Relaxed point defects in ZnSiN2 (Pna21)

Each is one defect in a periodic cell, named by the atoms that it adds and removes. Nearby atoms may have rearranged, and its site needn't be the most stable one. Unless it was free, the lattice is the bulk crystal's, which may come from another functional.

Si in place of one Zn atom (N32Si17Zn15, charge +2), loosely relaxed in r2SCAN:
64
Lattice="-5.2347 -6.2535 5.022 5.2347 -6.2535 5.022 -5.2347 6.2535 5.022" pbc="T T T"
N 0.561 -2.173 2.005
N -2.066 -0.966 2.049
Si -0.384 -0.79 2.496
N -0.299 -0.626 4.233
N -3.095 -2.528 4.294
N -3.167 -5.319 4.527
N 2.092 -5.272 4.543
N -0.58 -4.069 4.521
N -3.182 0.947 4.522
Si -4.82 -5.452 5.027
Si 0.398 -5.466 4.998
Si -2.234 -3.949 5.027
Si 2.991 -3.856 5.033
Si -4.741 -2.345 4.987
Zn 0.429 -2.345 5.019
Zn -2.152 -0.738 5.009
Si -4.829 0.767 5.025
Si -2.244 2.35 5.009
Zn -4.81 3.912 4.989
N 0.289 -5.658 6.746
N -4.958 -5.63 6.745
N -2.326 -3.759 6.74
N -4.937 0.627 6.743
N -2.328 2.509 6.748
N 2.906 -3.728 6.758
N -4.659 -2.158 6.796
N 0.555 -8.451 7.017
N -7.29 -0.951 7.036
N -2.055 -0.945 7.031
N -2.045 -7.202 7.063
N 0.553 -2.166 7.06
Si -3.007 -8.598 7.516
Si 2.211 -8.604 7.489
Si -0.374 -7.071 7.491
Zn -3.059 -5.482 7.519
Zn 2.18 -5.472 7.505
Zn -5.707 -3.943 7.533
Zn -0.427 -3.911 7.507
Si -2.97 -2.347 7.479
Si -5.629 -0.756 7.485
Si -0.386 -0.764 7.524
Zn -3.046 0.785 7.526
Zn -5.669 2.359 7.499
N -2.925 -2.518 9.212
N -5.478 -0.628 9.213
N -2.913 -8.745 9.255
N -0.177 -7.068 9.321
N -8.151 -2.501 9.266
N -0.318 -0.545 9.258
N -5.802 -4.074 9.543
N -0.58 -4.146 9.533
N -0.449 -10.116 9.628
N -3.185 -5.317 9.551
Zn -2.23 -7.029 10.037
Si -4.86 -5.475 10.027
Si -2.248 -3.919 10.017
Zn -4.8 -2.358 10.002
Zn -7.386 -0.793 10.024
Zn -2.192 -0.785 10.031
N -4.948 -5.626 11.765
N -2.333 -3.741 11.764
Zn -3.058 -5.475 12.527
Zn -5.679 -3.908 12.483
Si -3.01 -8.588 12.557

One Zn vacancy (N80Si40Zn39, charge -2), relaxed in r2SCAN:
159
Lattice="0 12.507 0 5.2347 6.2535 -10.0441 -10.4695 6.2535 -5.022" pbc="T T T"
N -4.94 13.117 -13.334
N -2.325 15.021 -13.324
N -4.949 19.384 -13.327
N -2.328 21.273 -13.328
N -2.05 11.556 -13.026
N -2.056 17.811 -13.027
N -4.669 22.84 -13.022
N -4.67 16.589 -12.921
Zn -5.648 14.903 -12.659
Si -2.998 10.164 -12.552
Si -5.614 11.732 -12.557
Si -0.376 11.719 -12.552
Zn -3.061 13.299 -12.569
Zn -0.45 14.851 -12.566
Si -3.027 16.418 -12.561
Si -5.598 17.958 -12.565
Si -0.389 17.977 -12.561
Zn -3.065 19.529 -12.566
Zn -5.669 21.103 -12.565
Zn -0.44 21.104 -12.558
N -2.91 9.999 -10.814
N 2.315 9.981 -10.822
N -5.527 11.891 -10.82
N -0.288 11.882 -10.816
N -2.881 16.247 -10.807
N 2.318 16.247 -10.818
N -0.304 18.138 -10.822
N -5.549 18.169 -10.807
N -0.578 8.426 -10.519
N 2.061 13.448 -10.51
N -3.182 13.459 -10.519
N -5.804 14.679 -10.537
N -0.558 14.669 -10.519
N -3.193 19.714 -10.517
N 2.022 19.701 -10.519
N -5.804 20.951 -10.521
Si 3.017 8.582 -10.059
Zn -2.18 11.734 -10.051
Si -4.862 13.297 -10.053
Si -7.467 14.851 -10.055
Zn -4.797 16.416 -10.096
Zn 0.431 16.407 -10.056
Zn -2.191 17.979 -10.054
Zn 3.06 17.991 -10.062
Si -2.247 8.597 -10.041
Zn 0.451 10.149 -10.047
Zn -4.805 10.165 -10.04
Zn -7.422 11.731 -10.048
Zn 3.151 11.665 -10.048
Si 0.394 13.28 -10.044
Si -2.229 14.849 -10.041
Si 3.002 14.849 -10.045
Zn -7.419 17.984 -10.048
Si 0.364 19.535 -10.046
Si -4.87 19.551 -10.038
Si -7.479 21.109 -10.045
N 0.278 6.869 -8.309
N -7.57 8.767 -8.32
N -2.335 8.765 -8.305
N 2.89 8.759 -8.318
N -4.945 13.124 -8.312
N 0.288 13.119 -8.306
N -7.563 15.019 -8.315
N -2.325 15.012 -8.303
N 2.901 15.017 -8.308
N -4.951 19.385 -8.3
N 3.182 5.3 -8.016
N -4.679 10.334 -8.003
N 0.561 10.329 -8.008
N -7.293 11.57 -8.032
N -2.057 11.554 -8.008
N 3.181 11.553 -8.005
N -4.672 16.585 -8.021
N 0.56 16.584 -8.017
N -7.29 17.81 -8.008
N -2.059 17.807 -8.009
Zn 2.184 7.036 -7.553
Zn -3.065 7.03 -7.536
Zn -5.7 8.607 -7.508
Zn -0.439 8.601 -7.535
Si -8.232 10.168 -7.503
Si -3.007 10.163 -7.529
Si 2.242 10.16 -7.538
Si -5.631 11.73 -7.528
Si -0.382 11.722 -7.531
Zn -8.3 13.282 -7.533
Zn -3.065 13.284 -7.536
Zn 2.19 13.272 -7.547
Zn -5.676 14.856 -7.546
Zn -0.433 14.851 -7.53
Si -8.233 16.415 -7.533
Si -3.003 16.412 -7.536
Si 2.234 16.416 -7.537
Si -5.616 17.977 -7.535
Si -0.386 17.976 -7.535
Zn -8.297 19.554 -7.528
N -0.29 5.635 -5.803
N -8.023 10.005 -5.838
N -2.914 9.994 -5.794
N 2.322 9.997 -5.799
N -5.531 11.895 -5.797
N -0.293 11.89 -5.795
N -2.908 16.244 -5.8
N -8.131 16.253 -5.797
N 2.322 16.253 -5.805
N -5.521 18.135 -5.797
N -8.419 7.204 -5.497
N -3.178 7.196 -5.498
N 2.05 7.208 -5.515
N -5.795 8.407 -5.479
N -0.571 8.429 -5.504
N -8.42 13.472 -5.499
N -3.184 13.456 -5.497
N 2.046 13.461 -5.506
N -5.795 14.684 -5.501
N -0.566 14.681 -5.501
Zn 0.439 3.905 -5.005
Zn -2.172 5.466 -5.017
Si -10.108 7.048 -5.035
Si -4.852 7.026 -5.014
Si 0.381 7.035 -5.027
Si -7.5 8.628 -5.028
Si -2.242 8.594 -5.019
Zn -4.827 10.153 -5.033
Zn 0.438 10.154 -5.022
Zn -7.501 11.698 -5.023
Zn -2.184 11.726 -5.021
Si -10.103 13.278 -5.031
Si -4.862 13.282 -5.021
Si 0.378 13.29 -5.013
Si -2.236 14.848 -5.015
Si -7.471 14.851 -5.022
Zn -10.025 16.413 -5.016
Zn -4.798 16.41 -5.026
Zn -7.423 17.996 -5.026
N -4.935 6.86 -3.278
N 0.289 6.871 -3.303
N -2.331 8.758 -3.284
N -4.943 13.124 -3.284
N 0.286 13.123 -3.284
N -2.323 15.013 -3.287
N -4.671 4.07 -2.988
N 0.572 4.087 -2.998
N -2.051 5.29 -2.999
N -4.672 10.331 -2.989
N 0.565 10.325 -2.994
N -2.052 11.55 -2.986
Si -2.991 3.902 -2.51
Si -0.372 5.473 -2.478
Zn -3.039 7.012 -2.495
Zn -0.437 8.586 -2.498
Si -3.001 10.158 -2.508
Si -0.375 11.722 -2.503
Zn -3.047 13.29 -2.502
Zn -0.407 2.389 -2.437
N -0.33 5.73 -0.815
N -0.275 11.857 -0.771
N -0.624 2.076 -0.505
N -0.557 8.465 -0.459
